Relaxed structures: P4/mmm NbRu(110) on Fm-3m Au(111)

6 cells of NbRu(110) on 12 of Au(111), with [1-10] along [01-1]; the film is strained by +1.5% and −1.2% in the plane and +0.0% along its normal. The learned potential PET-MAD placed the film on the substrate, for up to three pairs of terminations. DFT then relaxed up to 6 Å on each side of the interface, with the rest of the substrate held and the rest of the film rigid, and the same atoms of each slab alone.

The interface (60 Au, 36 Nb and 36 Ru atoms), relaxed in r2SCAN+rVV10:
132
Lattice="-4.361 -7.5535 0 8.722 -5.0357 0 0 0 35.84" pbc="T T F"
Au 4.363 -10.913 6.503
Au 0.001 -8.396 6.503
Au 2.909 -8.396 6.503
Au 5.816 -8.396 6.503
Au -1.452 -5.878 6.503
Au 1.455 -5.878 6.503
Au 4.363 -5.878 6.503
Au 7.27 -5.878 6.503
Au 0.001 -3.36 6.503
Au 2.909 -3.36 6.503
Au 5.816 -3.36 6.503
Au 1.455 -0.842 6.503
Au 2.907 -10.075 8.931
Au -1.453 -7.558 8.931
Au 1.454 -7.558 8.931
Au 4.361 -7.558 8.931
Au -2.907 -5.04 8.931
Au 0 -5.04 8.931
Au 2.907 -5.04 8.931
Au 5.815 -5.04 8.931
Au -1.454 -2.522 8.931
Au 1.454 -2.522 8.931
Au 4.361 -2.522 8.931
Au 0 -0.004 8.931
Au 1.454 -9.232 11.302
Au 4.361 -9.232 11.302
Au -2.907 -6.714 11.302
Au 0 -6.714 11.302
Au 2.907 -6.714 11.302
Au 5.815 -6.714 11.302
Au -1.454 -4.196 11.302
Au 1.454 -4.196 11.302
Au 4.361 -4.196 11.302
Au 7.268 -4.196 11.302
Au 0 -1.679 11.302
Au 2.907 -1.679 11.302
Au 4.356 -10.883 13.638
Au -0.016 -3.33 13.638
Au -2.878 -8.4 13.684
Au -0.027 -8.398 13.681
Au 2.907 -8.379 13.672
Au 5.846 -8.411 13.711
Au -1.46 -5.893 13.685
Au 1.443 -5.869 13.658
Au 4.377 -5.902 13.65
Au 7.294 -5.888 13.664
Au 2.894 -3.358 13.689
Au 5.786 -3.361 13.666
Au 4.391 -12.522 15.98
Au 2.736 -10.009 16.042
Au 1.341 -7.46 16.026
Au 2.973 -5.094 16.03
Au 5.883 -5.068 16.002
Au -0.057 -4.92 15.999
Au 4.4 -7.672 16.083
Au -2.946 -5.104 16.116
Au 1.306 -2.514 16.101
Au 4.149 -2.499 16.124
Au -1.46 -7.546 16.236
Au 7.188 -7.532 16.285
Nb 2.869 -7.517 18.293
Nb 5.139 -3.792 18.29
Nb -0.056 -6.124 18.412
Nb 7.825 -5.636 18.419
Ru 0.556 -8.682 18.537
Ru -2.918 -6.772 18.485
Ru 5.292 -6.384 18.52
Ru -0.04 -3.366 18.505
Nb 6.045 -9.001 18.609
Nb 2.281 -1.785 18.568
Ru 3.195 -10.361 18.672
Ru 2.512 -4.935 18.675
Nb 4.789 -10.981 20.634
Nb 1.882 -9.474 20.58
Ru 4.17 -8.233 20.596
Nb -1.154 -7.879 20.644
Nb 3.954 -5.633 20.577
Ru -1.187 -5.145 20.584
Ru 6.517 -4.635 20.646
Nb 1.198 -3.865 20.635
Ru 3.882 -3.032 20.599
Ru 0.516 -1.089 20.588
Nb 6.852 -7.459 20.655
Ru 1.462 -6.752 20.65
Nb 5.906 -9.103 22.678
Nb -0.094 -6.098 22.743
Nb 7.861 -5.655 22.742
Nb 2.259 -1.958 22.682
Ru 3.267 -10.336 22.816
Ru 0.548 -8.753 22.788
Nb 2.888 -7.585 22.814
Ru -2.785 -6.841 22.837
Ru 5.239 -6.424 22.79
Ru 2.511 -4.862 22.816
Nb 5.082 -3.815 22.815
Ru -0.159 -3.321 22.834
Nb 4.699 -11.175 24.945
Nb 1.792 -9.497 24.945
Ru 4.337 -8.449 24.946
Nb -1.115 -7.818 24.945
Nb 6.88 -7.399 24.945
Ru 1.43 -6.77 24.946
Nb 3.972 -5.72 24.945
Ru -1.478 -5.091 24.946
Ru 6.517 -4.672 24.946
Nb 1.065 -4.041 24.945
Ru 3.61 -2.993 24.946
Ru 0.703 -1.315 24.946
Ru 3.243 -10.333 27.104
Ru 0.335 -8.655 27.104
Ru -2.572 -6.976 27.104
Ru 5.423 -6.557 27.104
Ru 2.516 -4.878 27.104
Ru -0.391 -3.2 27.104
Nb 5.792 -9.287 27.154
Nb 2.884 -7.608 27.154
Nb -0.023 -5.929 27.154
Nb 7.972 -5.51 27.154
Nb 5.065 -3.831 27.154
Nb 2.157 -2.153 27.154
Ru 4.353 -8.448 29.137
Ru 1.445 -6.77 29.137
Ru -1.462 -5.091 29.137
Ru 6.533 -4.671 29.137
Ru 3.626 -2.993 29.137
Ru 0.718 -1.314 29.137
Nb 4.695 -11.164 29.314
Nb 1.788 -9.486 29.314
Nb -1.12 -7.807 29.314
Nb 6.876 -7.387 29.314
Nb 3.968 -5.709 29.314
Nb 1.061 -4.03 29.314

The strained slab of P4/mmm NbRu(110) alone (36 Nb and 36 Ru atoms), relaxed in r2SCAN+rVV10:
72
Lattice="-4.361 -7.5535 0 8.722 -5.0357 0 0 0 24" pbc="T T F"
Nb 2.907 -7.495 6.451
Nb 5.128 -3.745 6.45
Nb 0.004 -5.925 6.614
Nb 7.947 -5.484 6.615
Ru 3.252 -10.331 6.776
Nb 5.976 -9.06 6.79
Ru 0.528 -8.577 6.762
Ru -2.584 -6.703 6.825
Ru 5.402 -6.362 6.76
Ru 2.548 -4.88 6.772
Ru -0.116 -3.093 6.826
Nb 2.242 -1.869 6.787
Nb 1.884 -9.441 8.706
Nb 3.983 -5.616 8.711
Nb 4.797 -10.957 8.795
Ru 4.146 -8.208 8.767
Ru 1.489 -6.701 8.802
Ru -1.128 -5.121 8.818
Ru 6.551 -4.591 8.801
Nb 1.215 -3.85 8.798
Ru 3.919 -3.041 8.77
Ru 0.506 -1.03 8.817
Nb -1.142 -7.869 8.862
Nb 6.857 -7.451 8.86
Nb 5.902 -9.106 10.893
Nb -0.075 -6.073 10.938
Nb 7.876 -5.626 10.938
Nb 2.262 -1.968 10.894
Ru 3.268 -10.315 10.983
Ru 0.577 -8.747 10.95
Nb 2.898 -7.568 10.982
Ru -2.773 -6.819 11.015
Ru 5.237 -6.401 10.952
Ru 2.532 -4.855 10.986
Nb 5.095 -3.8 10.983
Ru -0.142 -3.303 11.015
Nb 4.714 -11.156 13.131
Nb 1.807 -9.478 13.131
Ru 4.352 -8.429 13.132
Nb -1.101 -7.799 13.131
Nb 6.895 -7.379 13.131
Ru 1.444 -6.751 13.132
Nb 3.987 -5.701 13.131
Ru -1.463 -5.072 13.132
Ru 6.532 -4.653 13.132
Nb 1.08 -4.022 13.131
Ru 3.625 -2.974 13.132
Ru 0.717 -1.296 13.132
Ru 3.258 -10.314 15.29
Nb 5.806 -9.267 15.34
Ru 0.35 -8.636 15.29
Nb 2.899 -7.589 15.34
Ru -2.557 -6.957 15.29
Ru 5.438 -6.537 15.29
Nb -0.008 -5.91 15.34
Nb 7.987 -5.491 15.34
Ru 2.531 -4.859 15.29
Nb 5.079 -3.812 15.34
Ru -0.377 -3.18 15.29
Nb 2.172 -2.133 15.34
Ru 4.367 -8.429 17.323
Ru 1.46 -6.75 17.323
Ru -1.447 -5.072 17.323
Ru 6.548 -4.652 17.323
Ru 3.641 -2.974 17.323
Ru 0.733 -1.295 17.323
Nb 4.71 -11.145 17.5
Nb 1.802 -9.466 17.5
Nb -1.105 -7.788 17.5
Nb 6.89 -7.368 17.5
Nb 3.983 -5.69 17.5
Nb 1.076 -4.011 17.5
